Relaxed structures: P63/mmc Hf(0001) on Fm-3m La(111)

4 cells of Hf(0001) on 3 of La(111), with [2-1-10] along [1-21]; the film is strained by +1.1% and +1.1% in the plane and −0.4% along its normal. The learned potential PET-MAD placed the film on the substrate, for up to three pairs of terminations. DFT then relaxed up to 6 Å on each side of the interface, with the rest of the substrate held and the rest of the film rigid, and the same atoms of each slab alone.

The interface (Hf20La12), relaxed in r2SCAN+rVV10:
32
Lattice="0 6.4357 0 -5.5734 -3.2178 0 0 0 34.56" pbc="T T F"
La -3.712 -0.01 6.594
La -5.57 3.208 6.594
La -1.854 3.208 6.594
La -5.567 1.062 9.388
La -1.851 1.062 9.388
La -3.709 4.279 9.388
La -1.554 3.325 12.198
La -3.441 0.154 12.655
La -5.3 3.321 12.659
La -4.912 1.424 15.424
La -1.236 1.483 15.375
La -2.999 4.599 15.367
Hf -0.899 3.776 18.239
Hf -3.7 -1.018 18.314
Hf -0.836 0.47 18.307
Hf -3.62 2.202 18.254
Hf -4.591 0.568 20.689
Hf -1.786 2.147 20.683
Hf -4.576 3.758 20.699
Hf -1.802 5.359 20.695
Hf -3.652 -1.064 23.206
Hf -0.865 0.545 23.206
Hf -3.652 2.154 23.206
Hf -0.865 3.763 23.206
Hf -4.582 0.539 25.763
Hf -1.796 2.148 25.763
Hf -4.582 3.757 25.763
Hf -1.796 5.366 25.763
Hf -3.656 -1.076 28.167
Hf -0.87 0.533 28.167
Hf -3.656 2.142 28.167
Hf -0.87 3.751 28.167

The strained slab of P63/mmc Hf(0001) alone (Hf20), relaxed in r2SCAN+rVV10:
20
Lattice="0 6.4357 0 -5.5734 -3.2178 0 0 0 23.04" pbc="T T F"
Hf -3.622 -1.039 6.624
Hf -0.835 0.571 6.625
Hf -3.622 2.18 6.624
Hf -0.836 3.789 6.624
Hf -4.555 0.564 8.97
Hf -1.769 2.172 8.971
Hf -4.555 3.782 8.971
Hf -1.769 5.391 8.971
Hf -3.625 -1.042 11.519
Hf -0.838 0.567 11.519
Hf -3.625 2.176 11.519
Hf -0.838 3.785 11.519
Hf -4.555 0.561 14.076
Hf -1.769 2.17 14.076
Hf -4.555 3.778 14.076
Hf -1.769 5.387 14.076
Hf -3.629 -1.055 16.48
Hf -0.843 0.554 16.48
Hf -3.629 2.163 16.48
Hf -0.843 3.772 16.48
